Relaxed point defects in TeO2 (P41212)

Each is one defect in a periodic cell, named by the atoms that it adds and removes. Nearby atoms may have rearranged, and its site needn't be the most stable one. Unless it was free, the lattice is the bulk crystal's, which may come from another functional.

Sn in place of one Te atom (O32SnTe15, charge -2), loosely relaxed in r2SCAN:
48
Lattice="-9.6892 0 0 0 -9.6892 0 -4.8446 -4.8446 7.7042" pbc="T T T"
Te -4.739 -9.522 0
Te -4.701 -4.701 0
Sn -0.002 -0.003 0
O -8.023 -6.069 0.515
O -3.105 -5.976 0.513
O -7.778 -1.237 0.456
O -3.135 -1.138 0.546
O -4.173 -8.384 1.4
O -8.958 -3.607 1.396
O -4.13 -3.567 1.395
O -8.981 -8.439 1.579
Te -7.537 -7.256 1.93
Te -2.537 -7.134 1.891
Te -7.358 -2.301 1.906
Te -2.55 -2.249 1.94
O -6.094 -10.326 2.444
O -10.867 -5.538 2.408
O -6.084 -5.436 2.392
O -11.071 -10.336 2.578
O -3.749 -11.478 3.329
O -8.557 -11.433 3.258
O -3.623 -6.557 3.303
O -8.471 -6.546 3.434
Te -4.993 -4.962 3.816
Te -9.808 -9.837 3.89
Te -4.97 -9.815 3.852
Te -9.801 -4.955 3.851
O -11.391 -3.624 4.27
O -6.632 -8.593 4.374
O -11.4 -8.466 4.403
O -6.587 -3.711 4.448
O -5.492 -6.225 5.128
O -10.282 -10.927 5.315
O -5.48 -10.938 5.262
O -10.383 -6.02 5.297
Te -12.103 -12.382 5.775
Te -7.145 -12.201 5.8
Te -11.977 -7.379 5.815
Te -7.092 -7.395 5.763
O -13.286 -4.137 6.124
O -13.227 -9.016 6.306
O -8.411 -8.976 6.309
O -8.452 -4.111 6.31
O -10.916 -12.868 7.19
O -6.08 -12.623 7.249
O -5.983 -7.98 7.159
O -10.818 -7.947 7.191
Te -14.367 -9.582 7.703

Sn in place of one Te atom (O32SnTe15), loosely relaxed in r2SCAN:
48
Lattice="-9.6892 0 0 0 -9.6892 0 -4.8446 -4.8446 7.7042" pbc="T T T"
Sn -9.459 -9.449 0.04
Te -9.541 -4.754 0.011
Te -4.696 -4.698 0.001
O -3.1 -1.163 0.429
O -7.968 -6.013 0.549
O -8.17 -1.273 0.453
O -3.131 -6.013 0.55
O -4.192 -8.443 1.406
O -4.148 -3.543 1.388
O -9.023 -3.653 1.46
O -8.944 -8.377 1.605
Te -7.484 -2.318 1.895
Te -2.552 -2.274 1.853
Te -7.428 -7.141 1.984
Te -2.597 -7.139 1.968
O -10.803 -10.292 2.175
O -10.952 -5.565 2.436
O -6.19 -10.371 2.454
O -6.082 -5.508 2.534
O -8.564 -11.49 3.334
O -3.63 -11.371 3.274
O -8.498 -6.562 3.427
O -3.709 -6.615 3.405
Te -9.809 -9.816 3.768
Te -5.025 -9.87 3.854
Te -9.847 -4.995 3.855
Te -4.968 -4.968 3.938
O -11.459 -8.551 4.293
O -11.452 -3.692 4.295
O -6.542 -8.494 4.422
O -6.643 -3.727 4.379
O -10.387 -10.944 5.142
O -5.516 -11.045 5.25
O -10.399 -6.116 5.269
O -5.469 -5.999 5.484
Te -12.018 -12.296 5.73
Te -11.981 -7.441 5.735
Te -7.157 -12.336 5.819
Te -7.121 -7.4 5.838
O -13.262 -4.112 6.145
O -8.507 -4.174 6.243
O -13.292 -9.03 6.293
O -8.396 -9.007 6.308
O -10.872 -12.819 7.156
O -10.861 -7.979 7.155
O -6.128 -13.026 7.272
O -6.017 -7.947 7.27
Te -9.605 -14.387 7.692

Sn in place of one Te atom (O32SnTe15, charge -1, atomic moments summing to 0.8 μB), loosely relaxed in r2SCAN:
48
Lattice="-9.6892 0 0 0 -9.6892 0 -4.8446 -4.8446 7.7042" pbc="T T T"
Sn -9.543 -9.538 0.006
Te -4.723 -9.534 0.003
Te -9.535 -4.719 0.006
Te -4.689 -4.687 0.007
O -8.01 -6.045 0.525
O -3.1 -5.991 0.523
O -7.951 -1.226 0.482
O -3.084 -1.126 0.512
O -4.171 -8.401 1.406
O -8.982 -3.615 1.432
O -4.129 -3.549 1.399
O -8.968 -8.406 1.581
Te -7.483 -7.198 1.944
Te -2.559 -7.131 1.926
Te -7.407 -2.3 1.916
Te -2.537 -2.246 1.925
O -10.904 -5.54 2.427
O -6.082 -5.462 2.432
O -10.962 -10.327 2.459
O -6.127 -10.338 2.452
O -8.545 -11.452 3.317
O -3.701 -11.432 3.32
O -3.662 -6.575 3.34
O -8.479 -6.551 3.422
Te -4.981 -4.952 3.845
Te -9.803 -9.825 3.874
Te -4.987 -9.828 3.858
Te -9.813 -4.967 3.855
O -11.405 -3.636 4.29
O -11.42 -8.506 4.379
O -6.588 -8.537 4.395
O -6.608 -3.692 4.397
O -5.498 -10.963 5.267
O -10.31 -10.933 5.282
O -10.382 -6.058 5.285
O -5.488 -6.109 5.261
Te -12.044 -12.326 5.769
Te -7.146 -12.248 5.801
Te -11.974 -7.398 5.792
Te -7.094 -7.376 5.791
O -13.252 -4.122 6.138
O -13.246 -9.01 6.309
O -8.396 -8.973 6.318
O -8.459 -4.137 6.284
O -10.889 -12.851 7.188
O -6.072 -12.787 7.237
O -10.837 -7.937 7.196
O -5.973 -7.925 7.203
